Relaxed structures from a DFT study of an N vacancy near the interface of Si3N4 on the polar faces of GaN

They can include metastable forms and reference structures, such as a clean host or a free molecule. Learned potentials proposed many of the starting structures, and made any amorphous part.

A periodic cell (Ga150H42N291Si100, charge -1), relaxed in HSE06:
583
Lattice="11.0371 11.4701 0 -11.9201 11.4701 0 -0.2932 -0.2245 23.9293" pbc="T T T"
H -4.18 10.283 0.032
H 7.322 10.36 0.025
N -1.717 12.685 0.445
N 9.708 12.722 0.405
N 0.068 6.546 0.494
N -0.383 18.118 0.546
N -2.279 4.387 0.649
N 0.949 3.466 0.716
N -2.682 15.883 0.69
N 2.189 8.824 0.829
N -0.91 9.594 0.782
N -7.133 11.111 0.81
N 4.305 11.073 0.779
N -10.155 11.935 0.803
N -4.843 13.437 0.838
N 6.537 13.439 0.821
N 3.393 14.173 0.844
N 0.347 15.039 0.839
N -5.69 16.477 0.796
N 5.663 16.474 0.767
N 1.764 20.342 0.838
N -1.342 21.142 0.785
N 3.12 5.744 0.888
N -3.154 7.343 0.92
N -6.188 8.092 0.92
N 5.3 8.078 0.907
N 1.267 11.879 0.869
N 2.632 17.256 0.904
N -3.563 18.854 0.94
N -4.024 10.396 1.02
N 7.444 10.417 1.021
N -7.896 14.205 0.982
Ga 8.308 13.965 1.169
Ga 0.417 1.668 1.272
Ga -0.442 4.754 1.258
Ga 1.812 6.983 1.329
Ga -1.308 7.775 1.315
Ga -2.206 10.948 1.318
Ga 9.256 11.012 1.307
Ga -3.106 13.969 1.268
Ga -3.612 5.539 1.428
Ga 4.811 6.258 1.425
Ga -10.588 10.219 1.367
Ga 0.865 10.153 1.39
Ga 6.095 11.742 1.44
Ga -0.002 13.144 1.358
Ga 5.251 14.655 1.398
Ga -0.925 16.36 1.423
Ga 4.324 17.751 1.449
Ga 1.365 18.519 1.373
Ga -1.742 19.346 1.355
Ga 2.68 4.057 1.531
Ga 3.936 9.32 1.496
Ga -7.526 9.358 1.504
Ga -5.341 11.747 1.461
Ga -8.481 12.404 1.476
Ga 2.953 12.359 1.465
Ga -6.089 14.669 1.485
Ga 2.161 15.558 1.474
Ga -3.993 17.061 1.485
Ga -4.444 8.606 1.566
Ga 7.033 8.629 1.558
N -0.463 4.787 3.236
N 8.369 13.965 3.241
N 0.381 1.733 3.293
N 1.722 7.071 3.329
N -1.342 7.819 3.289
N -2.224 10.927 3.301
N 9.245 10.94 3.296
N -0.055 13.209 3.34
N -3.073 13.977 3.29
N -0.918 16.31 3.346
N -1.778 19.331 3.318
N 0.407 21.611 3.346
N -3.583 5.539 3.359
N -6.644 6.323 3.41
N 4.855 6.313 3.398
N -7.539 9.372 3.424
N 3.929 9.355 3.416
N 0.838 10.108 3.364
N -5.349 11.669 3.417
N 6.106 11.66 3.399
N -8.412 12.423 3.428
N 3.054 12.413 3.413
N -6.192 14.742 3.432
N 5.223 14.734 3.366
N 2.15 15.474 3.417
N -3.994 17.032 3.403
N 1.275 18.572 3.361
N 2.615 3.996 3.454
N -4.446 8.608 3.471
N 7.031 8.616 3.467
Ga -2.228 4.253 3.921
Ga 6.594 13.468 3.93
Ga -1.364 1.247 3.962
Ga 0.828 3.491 3.971
Ga 3.059 5.808 3.987
Ga -0.025 6.553 3.962
Ga -3.099 7.316 4
Ga 2.141 8.841 4.013
Ga -0.923 9.618 3.966
Ga -3.99 10.42 4.012
Ga 7.481 10.435 4
Ga -10.214 11.936 3.978
Ga 1.263 11.909 3.983
Ga -1.791 12.696 3.999
Ga -4.852 13.46 3.988
Ga -7.963 14.204 4.046
Ga 3.48 14.202 4.029
Ga 0.387 14.977 4.003
Ga -2.668 15.741 3.999
Ga -5.768 16.516 4.048
Ga 5.686 16.496 4.014
Ga 2.602 17.281 3.987
Ga -0.466 18.081 4.023
Ga -3.532 18.822 4.025
Ga 1.706 20.346 4.02
Ga -1.357 21.135 3.968
Ga -6.222 8.088 4.067
Ga 5.259 8.085 4.059
Ga -7.101 11.162 4.067
Ga 4.365 11.15 4.056
N -1.365 1.224 5.939
N 0.83 3.504 5.937
N -2.239 4.271 5.896
N -0.047 6.564 5.927
N -3.116 7.336 5.947
N -0.933 9.634 5.93
N 6.581 13.455 5.916
N -2.68 15.744 5.95
N -1.368 21.122 5.933
N -5.345 5.029 5.959
N 3.046 5.805 5.953
N -6.232 8.096 6
N 5.248 8.095 5.995
N -9.329 8.879 5.972
N 2.146 8.864 5.965
N -4.002 10.408 5.965
N 7.473 10.415 5.957
N -7.11 11.159 6.011
N 4.359 11.153 6
N -10.211 11.931 5.958
N 1.263 11.919 5.96
N -1.804 12.685 5.964
N -4.881 13.451 5.956
N -7.986 14.212 5.995
N 3.475 14.209 5.981
N 0.385 14.977 5.96
N -5.776 16.509 5.986
N 2.596 17.275 5.954
N -0.488 18.055 5.97
N -3.553 18.819 5.968
Ga -3.571 5.542 6.545
Ga 0.395 1.731 6.613
Ga -2.698 2.493 6.559
Ga 2.595 4.019 6.59
Ga -0.482 4.778 6.57
Ga -6.675 6.297 6.597
Ga 4.804 6.301 6.608
Ga 1.722 7.074 6.582
Ga -1.354 7.859 6.582
Ga -4.451 8.617 6.576
Ga 7.023 8.628 6.578
Ga -7.565 9.371 6.616
Ga 3.909 9.365 6.608
Ga 0.825 10.14 6.612
Ga -10.65 10.157 6.618
Ga -2.24 10.9 6.612
Ga 9.235 10.916 6.599
Ga -5.336 11.673 6.611
Ga 6.135 11.68 6.589
Ga -8.453 12.435 6.624
Ga 3.021 12.43 6.618
Ga -0.04 13.196 6.626
Ga -3.128 13.959 6.599
Ga -6.217 14.714 6.603
Ga 5.25 14.709 6.583
Ga 2.154 15.492 6.601
Ga -0.917 16.26 6.599
Ga -4.008 17.028 6.577
Ga 1.29 18.559 6.596
Ga -1.795 19.355 6.604
N -2.711 2.496 8.521
N -0.478 4.786 8.528
N -3.588 5.561 8.489
N -6.679 6.287 8.546
N 1.722 7.082 8.528
N -1.359 7.896 8.538
N -4.47 8.624 8.522
N 7.006 8.626 8.524
N 3.899 9.352 8.549
N 5.235 14.705 8.537
N -4.025 17.035 8.513
N 1.287 18.56 8.539
N 0.398 1.727 8.589
N 2.587 4.016 8.553
N 4.798 6.286 8.554
N -7.576 9.356 8.556
N -10.652 10.149 8.59
N 0.825 10.142 8.586
N -2.253 10.904 8.575
N 9.224 10.909 8.565
N -5.358 11.662 8.572
N 6.115 11.663 8.554
N -8.462 12.435 8.581
N 3.014 12.433 8.574
N -0.041 13.196 8.599
N -3.146 13.965 8.551
N -6.238 14.705 8.555
N 2.147 15.489 8.56
N -0.915 16.262 8.551
N -1.799 19.377 8.555
Ga -2.264 4.296 9.116
Ga -0.048 6.593 9.133
Ga -3.134 7.348 9.114
Ga -6.234 8.08 9.141
Ga 5.242 8.08 9.142
Ga -2.701 15.77 9.136
Ga -0.484 18.073 9.143
Ga -3.575 18.827 9.124
Ga -1.385 1.229 9.184
Ga 0.841 3.513 9.232
Ga -5.34 5.014 9.15
Ga 3.019 5.796 9.197
Ga -9.336 8.861 9.223
Ga 2.14 8.852 9.216
Ga -4.024 10.392 9.195
Ga 7.452 10.398 9.184
Ga -7.148 11.14 9.182
Ga 4.328 11.137 9.17
Ga -1.821 12.692 9.2
Ga -4.914 13.447 9.198
Ga 6.56 13.447 9.178
Ga -8.013 14.221 9.216
Ga 3.466 14.218 9.212
Ga 0.404 14.983 9.243
Ga -5.78 16.486 9.163
Ga 2.583 17.27 9.2
Ga -0.923 9.669 9.279
Ga -10.204 11.913 9.278
Ga 1.275 11.906 9.277
Ga -1.365 21.153 9.283
N -2.279 4.337 11.042
N -3.135 7.375 11.031
N -3.574 18.846 11.039
N -1.416 1.241 11.127
N -5.335 4.981 11.104
N 3.003 5.798 11.145
N -0.064 6.629 11.054
N -6.232 8.044 11.079
N 5.245 8.04 11.078
N -7.195 11.09 11.119
N 4.28 11.085 11.107
N -1.853 12.709 11.141
N 6.551 13.428 11.148
N -2.715 15.807 11.06
N -5.774 16.45 11.114
N 2.567 17.274 11.147
N -0.499 18.105 11.063
N 0.828 3.526 11.23
N -9.333 8.834 11.181
N 2.143 8.826 11.174
N -4.048 10.392 11.167
N 7.428 10.391 11.156
N -4.923 13.43 11.167
N -8.022 14.227 11.174
N 3.457 14.225 11.168
N 0.392 14.997 11.238
N -0.924 9.735 11.316
N -10.201 11.896 11.257
N 1.278 11.891 11.257
N -1.366 21.213 11.318
Ga -2.707 2.562 11.687
Ga -0.52 4.862 11.651
Ga -3.605 5.62 11.709
Ga -6.677 6.248 11.709
Ga 4.796 6.242 11.707
Ga -1.391 7.891 11.734
Ga -4.481 8.581 11.707
Ga 6.996 8.583 11.704
Ga 3.928 9.275 11.745
Ga -5.443 11.626 11.73
Ga 6.033 11.625 11.716
Ga -3.142 14.031 11.705
Ga -0.954 16.337 11.656
Ga -4.045 17.091 11.718
Ga -1.829 19.368 11.734
Ga 0.353 1.71 11.839
Ga 1.669 7.046 11.815
Ga -7.548 9.278 11.75
Ga -0.082 13.179 11.846
Ga -6.253 14.685 11.783
Ga 5.227 14.685 11.773
Ga 1.235 18.524 11.821
Ga 2.601 4.048 11.925
Ga -2.349 10.996 11.867
Ga 9.124 11.001 11.862
Ga -8.43 12.431 11.862
Ga 3.05 12.428 11.853
Ga 2.167 15.522 11.922
Ga -10.551 10.107 12.009
Ga 0.928 10.099 12.005
H 0.214 1.516 13.383
H -8.19 12.581 13.447
H 3.293 12.582 13.439
H -0.219 12.988 13.389
N -2.556 2.949 13.537
N 5.648 11.474 13.548
N -0.698 5.19 13.583
N -3.406 5.772 13.625
N -6.467 6.094 13.607
N 4.999 6.079 13.604
N -1.502 7.811 13.631
N -4.512 8.274 13.598
N 6.965 8.263 13.59
N -5.825 11.485 13.564
N -2.976 14.419 13.556
N -1.126 16.669 13.588
N -3.841 17.237 13.633
N -1.939 19.283 13.629
N 1.376 7.125 13.735
N -7.434 8.676 13.744
N 4.04 8.664 13.735
N 0.946 18.61 13.74
N 2.926 4.263 13.808
N 2.501 15.751 13.799
N -2.909 11.472 13.95
N 8.563 11.463 13.93
N -6.362 14.594 13.883
N 5.123 14.597 13.871
H -0.036 4.528 14.014
N -9.923 9.824 13.963
N 1.549 9.807 13.958
H -0.461 16.008 14.014
Si -2.342 4.567 14.073
H -7.223 9.609 14.127
H 4.249 9.595 14.123
H 6.093 14.845 14.095
H -5.396 14.852 14.111
Si -2.767 16.041 14.081
Si -3.534 18.879 14.15
Si -3.097 7.412 14.155
Si -6 7.606 14.2
Si 5.476 7.591 14.188
Si -0.241 6.826 14.266
Si -0.672 18.308 14.263
Si -7.394 16.104 14.369
Si 4.103 16.113 14.363
H 0.422 2.655 14.466
Si 2.363 8.328 14.478
H -2.171 10.976 14.499
H 9.304 10.975 14.482
H 0.013 14.123 14.464
Si 1.926 19.818 14.488
Si -4.532 11.187 14.638
Si 6.94 11.175 14.624
Si -6.329 12.807 14.6
Si 5.148 12.801 14.584
Si -3.09 13.189 14.724
Si 8.375 13.183 14.701
N 0.525 3.396 15.161
N 0.11 14.869 15.154
Si 2.148 3.898 15.28
Si -10.593 10.601 15.262
Si 0.88 10.587 15.255
N 6.8 12.84 15.28
N -4.67 12.851 15.298
Si 1.729 15.387 15.272
N -10.41 12.276 15.534
N 1.067 12.264 15.507
N -2.304 4.313 15.736
N -0.822 10.642 15.677
N -2.712 15.795 15.747
N -1.26 22.114 15.666
N 2.912 14.211 15.843
N -1.393 1.828 15.875
N 5.67 7.638 15.894
N -5.814 7.661 15.912
N -3.039 7.857 15.861
N -4.907 10.184 15.944
N 6.564 10.169 15.928
N -7.279 11.939 15.918
N 4.196 11.933 15.898
N -1.82 13.308 15.913
N -8.585 14.201 15.865
N -3.473 19.322 15.853
N -0.424 6.77 16.011
N -0.843 18.261 16.009
N -7.254 16.291 16.099
N 4.246 16.301 16.095
Si -0.9 3.448 16.177
N 2.781 8.027 16.162
N -8.698 8.064 16.177
Si -1.303 14.931 16.172
Si -0.124 0.803 16.268
Si -0.55 12.266 16.286
Si -8.917 12.644 16.319
Si 2.565 12.648 16.273
H -2.481 5.09 16.356
N 1.913 5.243 16.406
Si 7.01 8.578 16.432
H -2.869 16.582 16.36
N 1.499 16.737 16.397
Si -4.466 8.593 16.451
Si -1.702 7.57 16.9
Si -7.132 7.942 16.909
Si 4.354 7.917 16.892
N -10.214 10.034 16.903
N 1.263 10.008 16.89
Si -6.23 10.873 16.935
Si 5.242 10.862 16.923
Si -2.13 19.056 16.89
Si -7.426 14.807 17.001
Si 4.073 14.809 16.985
H -5.545 13.52 17.1
H 5.97 13.532 17.102
Si 3.403 5.382 17.213
Si 0.452 5.729 17.156
Si 2.989 16.867 17.211
Si 0.045 17.235 17.154
Si -0.386 10.184 17.296
Si -0.832 21.677 17.295
N -7.258 9.588 17.541
N 4.214 9.565 17.513
N -0.453 4.198 17.619
Si 2.485 9.143 17.596
Si -8.992 9.185 17.625
N -0.845 15.688 17.61
N -6.279 13.824 17.744
N 5.218 13.824 17.729
H -4.7 6.067 17.84
H -5.11 17.498 17.812
N -1.207 8.906 17.936
N 2.121 12.822 17.915
N -1.639 20.385 17.924
N -0.177 0.33 17.986
N -0.601 11.77 18.004
N -9.324 12.803 17.983
N -2.113 6.426 18.09
N 4.041 6.689 18.089
N 7.033 8.743 18.143
N -2.523 17.899 18.078
N 3.591 18.181 18.106
N 3.456 3.992 18.216
N -4.433 8.781 18.164
N -5.128 11.594 18.202
N 6.335 11.578 18.186
N 3.028 15.468 18.198
H 1.585 12.077 18.331
H -9.94 12.096 18.356
N 0.569 6.734 18.577
N 0.151 18.243 18.582
H -3.19 13.624 18.715
Si -3.589 6.009 18.806
Si -3.996 17.449 18.773
Si 7.301 10.341 18.873
Si -4.146 10.37 18.888
Si 2.226 14.186 18.937
N -1.923 2.209 19.007
Si -1.492 3.881 19.048
Si -9.266 14.188 18.995
Si -1.85 15.361 19.044
N -2.261 13.679 19.118
Si -6.063 12.754 19.182
Si 5.398 12.76 19.177
N 2.078 8.825 19.327
H 8.149 13.679 19.318
N -3.556 15.887 19.312
N -3.175 4.458 19.383
Si -0.942 6.503 19.378
N -9.405 8.899 19.364
N 8.914 10.656 19.434
Si -1.568 12.144 19.42
Si 9.829 12.157 19.359
Si -1.361 17.99 19.367
N -2.529 10.671 19.496
Si -1.403 9.285 19.639
Si -1.855 20.773 19.622
Si -5.027 8.149 19.736
Si 6.47 8.088 19.708
Si 4.255 6.25 19.806
Si 3.795 17.77 19.836
Si 1.581 7.232 19.925
Si 1.136 18.777 19.946
N 1.261 3.011 19.991
N 4.514 11.366 19.977
N -7.032 11.469 20.006
N 0.878 14.503 19.988
N -0.589 4.968 20.064
N 3.409 13.714 20.073
N -0.984 16.454 20.068
N 2.55 5.834 20.231
N -4.025 6.886 20.244
N -8.146 13.834 20.219
N -6.482 16.377 20.162
N 4.905 16.39 20.177
N -4.428 18.305 20.226
N -1.617 7.764 20.318
N 4.864 7.886 20.265
N -6.635 7.957 20.285
N 6.595 9.706 20.313
N -4.889 9.785 20.324
N 2.087 17.358 20.27
N -2.042 19.245 20.31
N -5.515 13.953 20.366
N 5.937 13.981 20.388
Si -4.786 15.513 20.427
Si -4.431 4.109 20.486
N 1.675 11.776 20.496
Si 1.077 4.636 20.565
N -0.055 9.867 20.589
Si 1.684 10.042 20.569
Si -9.824 10.142 20.62
Si 0.688 16.142 20.613
N -0.525 21.391 20.572
N -9.893 11.881 20.672
Si 4.737 9.689 20.801
Si -6.748 9.797 20.821
Si 3.309 12.171 20.805
Si 4.418 14.837 20.765
Si -6.991 14.857 20.793
Si -8.238 12.275 20.901
N -0.672 0.895 21.066
Si 0.871 1.667 21.148
H -0.409 10.677 21.11
N -0.939 12.392 21.132
Si 0.677 13.06 21.053
H -0.917 22.213 21.057
Si -2.814 7.348 21.478
N 0.663 7.252 21.522
H 0.087 8.091 21.502
Si -3.24 18.811 21.459
H -0.322 19.708 21.511
N 0.243 18.861 21.557
N 3.087 9.856 21.668
N -8.378 9.966 21.702
Si 7.19 10.005 21.926
Si -4.243 10.099 21.92
N -2.088 2.917 22.205
N -4.319 4.529 22.188
N 7.808 11.627 22.163
N -3.547 11.748 22.17
N -4.472 15.771 22.156
N 0.815 4.677 22.271
N -1.971 5.977 22.342
N -3.319 8.735 22.313
N 8.143 8.669 22.332
H 6.985 12.205 22.349
N 0.342 16.304 22.325
N 5.465 10.051 22.407
N -5.974 10.197 22.411
Si 9.147 12.766 22.39
N 3.984 15.099 22.408
N -2.344 17.496 22.363
H -4.337 12.292 22.529
N 3.609 12.38 22.479
Si -2.099 12.714 22.51
N 1.216 13.743 22.546
N -1.766 14.49 22.531
N -7.201 15.149 22.469
Si -0.183 6.068 22.607
H -6.354 6.164 22.638
H 5.664 6.171 22.598
N -7.891 12.494 22.568
Si -0.59 17.717 22.651
Si -2.684 4.345 22.778
Si -2.89 15.863 22.837
Si 5.178 16.275 22.947
Si 1.255 3.153 22.97
Si 4.018 10.788 22.955
Si -7.436 10.896 22.99
Si -0.048 14.821 23.046
Si -5.983 16.237 22.972
Si 2.959 13.846 23.055
Si -8.32 14.055 23.187
H -9.5 8.648 23.748
H 1.952 8.618 23.738
H -1.263 9.369 23.692
H -1.701 20.903 23.696
H -3.507 7.277 23.841
H -6.449 7.907 23.831
H 5.046 7.916 23.819
H -3.913 18.788 23.859
